Relaxed point defects in NiAlCu2S4 (P-42m)

Each is one defect in a periodic cell, named by the atoms that it adds and removes. Nearby atoms may have rearranged, and its site needn't be the most stable one. Unless it was free, the lattice is the bulk crystal's, which may come from another functional.

One Cu vacancy (Al8Cu15Ni8S32, net moment 0.1 μB), relaxed in r2SCAN:
63
Lattice="-10.4407 -0.1088 0 0.1088 10.4407 0 0 0 -10.4589" pbc="T T T"
Ni -10.4 -0.075 -10.42
Ni -5.153 10.352 -10.42
Ni -5.165 5.173 -10.339
Ni 0.054 5.213 -10.339
S -9.1 1.164 -9.157
S -3.934 1.244 -9.191
S -6.519 3.819 -9.183
S -1.297 3.864 -9.169
S -9.034 6.459 -9.183
S -3.815 6.523 -9.169
S -6.453 9.114 -9.157
S -1.178 9.142 -9.191
Cu -2.61 -0.027 -7.86
Cu -10.386 2.468 -7.858
Cu -5.166 7.81 -7.858
Cu -5.231 2.536 -7.824
Cu -7.776 5.139 -7.827
Cu -2.556 5.193 -7.822
Cu -10.321 7.741 -7.824
S -6.515 1.19 -6.561
S -9.037 9.088 -6.561
S -1.271 1.258 -6.539
S -9.143 3.854 -6.529
S -3.928 3.908 -6.53
S -6.409 6.423 -6.529
S -1.184 6.479 -6.53
S -3.84 9.128 -6.539
Al -7.814 2.491 -5.28
Al -2.616 2.565 -5.258
Al -7.738 7.786 -5.28
Al -2.495 7.821 -5.258
Ni -5.254 -0.027 -5.234
Ni -10.298 10.304 -5.234
Ni -10.381 5.112 -5.116
Ni -5.172 5.165 -5.116
S -9.152 1.196 -3.951
S -3.931 1.241 -3.952
S -6.531 3.819 -3.954
S -1.302 3.872 -3.956
S -9.021 6.458 -3.954
S -3.809 6.514 -3.956
S -6.401 9.082 -3.951
S -1.18 9.146 -3.952
Cu -7.831 -0.082 -2.621
Cu -2.61 -0.027 -2.619
Cu -5.202 2.573 -2.615
Cu 0.019 2.624 -2.603
Cu -7.776 5.139 -2.593
Cu -2.556 5.193 -2.596
Cu -10.35 7.704 -2.615
Cu -5.13 7.762 -2.603
S -6.487 1.213 -1.314
S -1.269 1.26 -1.309
S -9.136 3.86 -1.291
S -3.923 3.915 -1.292
S -6.416 6.417 -1.291
S -1.189 6.472 -1.292
S -9.065 9.064 -1.314
S -3.842 9.127 -1.309
Al -7.853 2.49 -0.004
Al -2.612 2.568 -0.023
Al -7.699 7.787 -0.004
Al -2.499 7.818 -0.023
